Relaxed structures: Fm-3m Rb2S(110) on F-43m GaAs(110)

1 cell of Rb2S(110) on 2 of GaAs(110), with [1-10] along [001]; the film is strained by +3.5% and +3.5% in the plane and −2.9% along its normal. The learned potential PET-MAD placed the film on the substrate, for up to three pairs of terminations. DFT then relaxed up to 6 Å on each side of the interface, with the rest of the substrate held and the rest of the film rigid, and the same atoms of each slab alone.

The interface (24 As, 24 Ga, 14 Rb and 7 S atoms), relaxed in r2SCAN+rVV10:
69
Lattice="0 5.6497 0 -7.9899 0 0 0 0 53.76" pbc="T T F"
As -4.003 1.229 6.757
As -0.008 1.229 6.757
Ga -6 2.421 7.426
Ga -2.005 2.421 7.426
Ga -3.996 0.015 8.911
Ga -0.001 0.015 8.911
As -5.995 4.246 9.011
As -2 4.246 9.011
As -3.996 1.387 10.976
As -0.001 1.387 10.976
Ga -5.992 2.811 11.008
Ga -1.998 2.811 11.008
Ga -3.995 0 12.99
Ga 0 0 12.99
As -5.992 4.237 12.99
As -1.998 4.237 12.99
As -3.995 1.412 14.987
As 0 1.412 14.987
Ga -5.992 2.825 14.987
Ga -1.998 2.825 14.987
Ga -3.995 0 16.985
Ga 0 0 16.985
As -5.992 4.237 16.985
As -1.998 4.237 16.985
As -3.995 1.412 18.982
As 0 1.412 18.982
Ga -5.992 2.825 18.982
Ga -1.998 2.825 18.982
Ga -3.995 0 20.98
Ga 0 0 20.98
As -5.992 4.237 20.98
As -1.998 4.237 20.98
As -3.995 1.412 22.977
As 0 1.412 22.977
Ga -5.992 2.825 22.977
Ga -1.998 2.825 22.977
Ga -3.997 5.623 24.937
Ga -7.987 0.018 25.003
As -6.005 4.227 24.982
As -1.984 4.232 24.975
As -3.999 1.464 26.904
Ga -6.044 2.846 27.017
Ga -1.959 2.841 26.999
As -0.003 1.389 27.053
Ga -3.964 5.206 28.354
As -1.982 4.11 29.087
As -5.969 4.152 29.094
Ga -0.026 5.593 29.063
Rb -3.741 1.913 30.76
S -0.31 0.706 31.214
Rb -7.364 3.45 31.957
Rb -2.394 0.122 33.661
S -4.409 3.064 33.833
Rb -6.159 0.332 33.873
S -0.394 0.189 36.395
Rb -6.422 3.02 36.394
Rb -2.36 3.019 36.393
Rb -6.355 0.194 39.042
Rb -2.427 0.195 39.043
S -4.389 3.014 39.044
S -0.394 0.189 41.693
Rb -6.422 3.02 41.692
Rb -2.36 3.019 41.691
Rb -6.316 0.196 44.289
Rb -2.468 0.194 44.282
S -4.397 3.021 44.452
S -0.404 0.197 46.773
Rb -6.574 3.02 47.012
Rb -2.225 3.025 47.017

The strained slab of Fm-3m Rb2S(110) alone (14 Rb and 7 S atoms), relaxed in r2SCAN+rVV10:
21
Lattice="0 5.6497 0 -7.9899 0 0 0 0 30.24" pbc="T T F"
Rb -2.219 3.027 7.149
Rb -6.565 3.008 7.172
S -0.402 0.197 7.398
S -4.386 3.021 9.723
Rb -6.307 0.191 9.874
Rb -2.463 0.2 9.878
S -0.385 0.191 12.469
Rb -6.413 3.022 12.467
Rb -2.351 3.022 12.467
Rb -6.346 0.197 15.116
Rb -2.418 0.197 15.116
S -4.38 3.016 15.118
S -0.385 0.191 17.767
Rb -6.413 3.022 17.765
Rb -2.351 3.022 17.765
Rb -6.307 0.198 20.363
Rb -2.458 0.197 20.356
S -4.388 3.024 20.526
S -0.395 0.2 22.846
Rb -6.565 3.023 23.086
Rb -2.216 3.027 23.091
